Relaxed structures: Fm-3m ZrO2(110) on Fm-3m BaO(100)

5 cells of ZrO2(110) on 6 of BaO(100), with [1-11] along [01-3]; the film is strained by +3.0% and −2.9% in the plane and +0.5% along its normal. The learned potential PET-MAD placed the film on the substrate, for up to three pairs of terminations. DFT then relaxed up to 6 Å on each side of the interface, with the rest of the substrate held and the rest of the film rigid, and the same atoms of each slab alone.

The interface (42 Ba, 152 O and 55 Zr atoms), relaxed in r2SCAN+rVV10:
249
Lattice="3.9007 7.8013 0 -7.8013 7.8013 0 0 0 51.2" pbc="T T F"
Ba 0 3.9 6.677
Ba -3.901 7.8 6.677
Ba 0 7.8 6.677
Ba 3.9 7.8 6.677
Ba -3.901 11.701 6.677
Ba -0.001 11.701 6.677
O -1.955 5.843 6.815
O 1.946 5.843 6.815
O -5.856 9.743 6.815
O -1.955 9.743 6.815
O 1.945 9.743 6.815
O -1.955 13.644 6.815
O -0.007 3.905 9.348
O -3.908 7.806 9.348
O -0.007 7.806 9.348
O 3.893 7.806 9.348
O -3.908 11.706 9.348
O -0.007 11.706 9.348
Ba -1.947 1.954 9.406
Ba -5.848 5.855 9.406
Ba -1.947 5.855 9.406
Ba 1.953 5.855 9.406
Ba -5.848 9.755 9.406
Ba -1.947 9.755 9.406
Ba 0 0 12.187
O -1.95 1.95 12.187
Ba -3.901 3.901 12.187
Ba 0 3.901 12.187
O -5.851 5.851 12.187
O -1.95 5.851 12.187
O 1.95 5.851 12.187
Ba -3.901 7.801 12.187
Ba 0 7.801 12.187
O -5.851 9.752 12.187
O -1.95 9.752 12.187
Ba -3.901 11.702 12.187
O 0 0 14.945
Ba -1.95 1.95 14.945
O -3.901 3.901 14.945
O 0 3.901 14.945
Ba -5.851 5.851 14.945
Ba -1.95 5.851 14.945
Ba 1.95 5.851 14.945
O -3.901 7.801 14.945
O 0 7.801 14.945
Ba -5.851 9.752 14.945
Ba -1.95 9.752 14.945
O -3.901 11.702 14.945
Ba 0 0 17.703
O -1.95 1.95 17.703
Ba -3.901 3.901 17.703
Ba 0 3.901 17.703
O -5.851 5.851 17.703
O -1.95 5.851 17.703
O 1.95 5.851 17.703
Ba -3.901 7.801 17.703
Ba 0 7.801 17.703
O -5.851 9.752 17.703
O -1.95 9.752 17.703
Ba -3.901 11.702 17.703
O -4.009 11.579 20.249
O -7.661 7.821 20.274
Ba -2.033 13.67 20.345
Ba -1.922 5.833 20.419
O -0.081 7.785 20.44
Ba -2.013 9.736 20.441
Ba 1.929 9.704 20.431
Ba -5.836 9.792 20.372
O -3.803 7.726 20.482
O -0.034 11.657 20.466
O 0.118 3.981 20.551
Ba 2.023 5.909 20.645
O -1.355 1.432 22.808
O -3.014 13.395 22.768
Ba -0.857 12.098 23.127
Ba -7.064 7.948 23.259
Ba -0.405 3.696 23.428
Ba 0.543 8.514 23.838
Ba -2.896 7.652 23.883
Ba -4.617 11.94 23.892
O -2.54 4.729 24.05
O 0.858 5.852 24.111
O -4.965 9.117 24.118
O -1.787 10.041 24.084
O -0.882 12.427 25.839
O 0.576 1.523 25.919
O -0.463 3.988 25.983
O -1.519 6.349 25.953
O -6.041 7.053 25.984
O 1.623 7.825 26.015
O 0.383 10.175 25.969
O -3.917 10.893 26.043
Zr -2.649 4.455 26.103
O -2.895 8.559 26.14
O -4.982 13.322 26.102
Zr 0.541 5.927 26.151
Zr -5.064 9.071 26.196
Zr -1.833 10.538 26.153
Zr 3.605 7.51 26.511
Zr 0.074 2.854 27.64
Zr -5.349 5.899 27.614
O -3.291 5.677 27.695
Zr -2.163 7.434 27.729
Zr 0.9 9.075 27.677
O -0.081 7.243 27.841
O -5.683 10.339 27.772
O -2.433 11.887 27.838
Zr -4.508 12.088 27.759
O -2.083 3.329 27.871
O 1.049 4.849 27.884
O -4.532 7.945 27.914
O -1.266 9.525 27.878
O -0.903 0.978 28.005
O -3.595 14.182 28.037
O -0.177 3.377 29.719
O -1.365 5.732 29.724
O -5.598 6.462 29.744
O -2.51 8.069 29.73
O 0.622 9.612 29.723
O -3.696 10.401 29.713
Zr 0.687 5.556 29.847
Zr -1.657 10.25 29.844
O -0.536 11.938 29.791
O -4.875 12.713 29.751
Zr -2.417 3.974 29.862
O 1.787 7.251 29.852
Zr -4.773 8.639 29.859
O -6.784 8.826 29.862
Zr -3.983 14.929 29.931
Zr 0.274 2.484 31.602
O -1.876 2.883 31.602
O 1.244 4.444 31.602
O -3.036 5.204 31.602
Zr -5.187 5.604 31.602
O 0.084 6.764 31.602
Zr -2.066 7.165 31.602
O -4.217 7.564 31.602
O 3.205 8.325 31.602
Zr 1.054 8.725 31.602
O -1.096 9.124 31.602
O -5.377 9.885 31.602
O -2.256 11.445 31.602
Zr -4.407 11.845 31.602
O -3.437 13.805 31.602
O -0.306 3.644 33.408
Zr -2.457 4.044 33.407
Zr 0.664 5.604 33.407
O -1.486 6.004 33.408
O -5.767 6.764 33.408
O 1.634 7.564 33.408
O -2.646 8.325 33.408
Zr -4.797 8.725 33.407
O -6.947 9.124 33.408
O 0.474 9.885 33.408
Zr -1.676 10.285 33.407
O -3.827 10.684 33.408
O -0.706 12.245 33.408
O -4.987 13.005 33.408
Zr -4.017 14.966 33.407
Zr 0.274 2.484 35.213
O -1.876 2.883 35.214
O 1.244 4.444 35.214
O -3.036 5.204 35.214
Zr -5.187 5.604 35.213
O 0.084 6.764 35.214
Zr -2.066 7.165 35.213
O -4.217 7.564 35.214
O 3.205 8.325 35.214
Zr 1.054 8.725 35.213
O -1.096 9.124 35.214
O -5.377 9.885 35.214
O -2.256 11.445 35.214
Zr -4.407 11.845 35.213
O -3.437 13.805 35.214
O -0.306 3.644 37.019
Zr -2.457 4.044 37.019
Zr 0.664 5.604 37.019
O -1.486 6.004 37.02
O -5.767 6.764 37.019
O 1.634 7.564 37.02
O -2.646 8.325 37.019
Zr -4.797 8.725 37.019
O -6.947 9.124 37.02
O 0.474 9.885 37.019
Zr -1.676 10.285 37.019
O -3.827 10.684 37.02
O -0.706 12.245 37.02
O -4.987 13.005 37.019
Zr -4.017 14.966 37.019
Zr 0.274 2.484 38.825
O -1.876 2.883 38.825
O 1.244 4.444 38.825
O -3.036 5.204 38.825
Zr -5.187 5.604 38.825
O 0.084 6.764 38.825
Zr -2.066 7.165 38.825
O -4.217 7.564 38.825
O 3.205 8.325 38.825
Zr 1.054 8.725 38.825
O -1.096 9.124 38.825
O -5.377 9.885 38.825
O -2.256 11.445 38.825
Zr -4.407 11.845 38.825
O -3.437 13.805 38.825
Zr -2.438 4.011 40.504
Zr 0.682 5.571 40.504
Zr -4.779 8.692 40.504
Zr -1.658 10.252 40.504
Zr -3.999 14.933 40.504
O -1.354 5.742 40.585
O 1.767 7.302 40.585
O -6.815 8.862 40.585
O -3.694 10.422 40.585
O -0.574 11.983 40.585
O -0.192 3.415 40.73
O -5.653 6.536 40.73
O -2.533 8.096 40.73
O 0.588 9.656 40.73
O -4.873 12.777 40.73
O -2.189 3.508 42.53
O 0.932 5.068 42.53
O -4.529 8.189 42.53
O -1.409 9.749 42.53
O -3.749 14.43 42.53
O -1.038 1.21 42.642
O -3.378 5.89 42.642
O -0.258 7.45 42.642
O -5.719 10.571 42.642
O -2.598 12.131 42.642
Zr 0.002 3.028 42.886
Zr -5.459 6.149 42.886
Zr -2.338 7.709 42.886
Zr 0.782 9.269 42.886
Zr -4.679 12.39 42.886
Zr -2.754 4.636 44.126
Zr 0.367 6.197 44.126
Zr 3.487 7.757 44.126
Zr -5.094 9.317 44.126
Zr -1.973 10.877 44.126
O -0.604 4.236 44.432
O 2.517 5.796 44.432
O -6.065 7.357 44.432
O -2.944 8.917 44.432
O 0.176 10.477 44.432
O 0.631 1.77 44.516
O -4.83 4.89 44.516
O -1.709 6.451 44.516
O 1.411 8.011 44.516
O -4.05 11.131 44.516

The strained slab of Fm-3m ZrO2(110) alone (110 O and 55 Zr atoms), relaxed in r2SCAN+rVV10:
165
Lattice="3.9007 7.8013 0 -7.8013 7.8013 0 0 0 32" pbc="T T F"
O 0.644 1.739 6.712
O -4.817 4.86 6.712
O -1.696 6.42 6.712
O 1.424 7.981 6.712
O -4.037 11.101 6.712
O -0.585 4.196 6.793
O 2.536 5.756 6.793
O -6.046 7.316 6.793
O -2.925 8.877 6.793
O 0.195 10.437 6.793
Zr -2.734 4.593 7.091
Zr 0.387 6.154 7.091
Zr 3.507 7.714 7.091
Zr -5.074 9.274 7.091
Zr -1.954 10.835 7.091
Zr 0.024 2.978 8.335
Zr -5.436 6.098 8.335
Zr -2.316 7.659 8.335
Zr 0.805 9.219 8.335
Zr -4.656 12.339 8.335
O -1.01 1.145 8.591
O -3.35 5.826 8.591
O -0.229 7.387 8.591
O -5.691 10.507 8.591
O -2.57 12.067 8.591
O -2.16 3.446 8.677
O 0.961 5.006 8.677
O -4.5 8.127 8.677
O -1.38 9.687 8.677
O -3.72 14.367 8.677
O -0.175 3.378 10.488
O -5.636 6.498 10.488
O -2.516 8.059 10.488
O 0.605 9.619 10.488
O -4.856 12.739 10.488
O -1.34 5.708 10.622
O 1.78 7.268 10.623
O -6.801 8.828 10.622
O -3.681 10.388 10.623
O -0.56 11.949 10.622
Zr -2.426 3.978 10.698
Zr 0.695 5.538 10.698
Zr -4.766 8.659 10.698
Zr -1.646 10.219 10.698
Zr -3.986 14.9 10.698
Zr 0.286 2.455 12.387
O -1.864 2.855 12.388
O 1.257 4.415 12.388
O -3.024 5.176 12.388
Zr -5.175 5.576 12.387
O 0.096 6.736 12.388
Zr -2.054 7.136 12.387
O -4.204 7.536 12.388
O 3.217 8.296 12.388
Zr 1.066 8.696 12.387
O -1.084 9.096 12.388
O -5.365 9.857 12.388
O -2.244 11.417 12.388
Zr -4.394 11.817 12.387
O -3.424 13.777 12.388
O -0.294 3.615 14.193
Zr -2.444 4.016 14.193
Zr 0.676 5.576 14.193
O -1.474 5.975 14.194
O -5.755 6.736 14.193
O 1.647 7.536 14.194
O -2.634 8.296 14.193
Zr -4.785 8.696 14.193
O -6.935 9.096 14.194
O 0.486 9.857 14.193
Zr -1.664 10.257 14.193
O -3.814 10.656 14.194
O -0.694 12.216 14.194
O -4.974 12.977 14.193
Zr -4.004 14.938 14.193
Zr 0.286 2.455 15.999
O -1.864 2.855 15.999
O 1.257 4.415 15.999
O -3.024 5.176 15.999
Zr -5.175 5.576 15.999
O 0.096 6.736 15.999
Zr -2.054 7.136 15.999
O -4.204 7.536 15.999
O 3.217 8.296 15.999
Zr 1.066 8.696 15.999
O -1.084 9.096 15.999
O -5.365 9.857 15.999
O -2.244 11.417 15.999
Zr -4.394 11.817 15.999
O -3.424 13.777 15.999
O -0.294 3.615 17.805
Zr -2.444 4.016 17.804
Zr 0.676 5.576 17.804
O -1.474 5.975 17.805
O -5.755 6.736 17.805
O 1.647 7.536 17.805
O -2.634 8.296 17.805
Zr -4.785 8.696 17.804
O -6.935 9.096 17.805
O 0.486 9.857 17.805
Zr -1.664 10.257 17.804
O -3.814 10.656 17.805
O -0.694 12.216 17.805
O -4.974 12.977 17.805
Zr -4.004 14.938 17.804
Zr 0.286 2.455 19.61
O -1.864 2.855 19.611
O 1.257 4.415 19.611
O -3.024 5.176 19.61
Zr -5.175 5.576 19.61
O 0.096 6.736 19.61
Zr -2.054 7.136 19.61
O -4.204 7.536 19.611
O 3.217 8.296 19.61
Zr 1.066 8.696 19.61
O -1.084 9.096 19.611
O -5.365 9.857 19.61
O -2.244 11.417 19.61
Zr -4.394 11.817 19.61
O -3.424 13.777 19.611
Zr -2.426 3.982 21.289
Zr 0.695 5.543 21.289
Zr -4.766 8.663 21.289
Zr -1.646 10.223 21.289
Zr -3.986 14.904 21.289
O -1.341 5.713 21.371
O 1.779 7.274 21.371
O -6.802 8.834 21.371
O -3.682 10.394 21.371
O -0.561 11.954 21.371
O -0.18 3.387 21.515
O -5.641 6.507 21.515
O -2.52 8.068 21.515
O 0.6 9.628 21.515
O -4.861 12.748 21.515
O -2.177 3.48 23.315
O 0.944 5.04 23.315
O -4.517 8.16 23.315
O -1.397 9.721 23.315
O -3.737 14.401 23.315
O -1.026 1.181 23.428
O -3.366 5.862 23.428
O -0.245 7.422 23.428
O -5.706 10.543 23.428
O -2.586 12.103 23.428
Zr 0.015 3 23.671
Zr -5.446 6.12 23.671
Zr -2.326 7.681 23.671
Zr 0.795 9.241 23.671
Zr -4.666 12.361 23.671
Zr -2.741 4.608 24.911
Zr 0.379 6.168 24.911
Zr 3.5 7.728 24.911
Zr -5.082 9.289 24.911
Zr -1.961 10.849 24.911
O -0.592 4.208 25.217
O 2.529 5.768 25.217
O -6.052 7.328 25.217
O -2.932 8.889 25.217
O 0.189 10.449 25.217
O 0.643 1.741 25.301
O -4.818 4.862 25.301
O -1.697 6.422 25.301
O 1.423 7.983 25.301
O -4.038 11.103 25.301
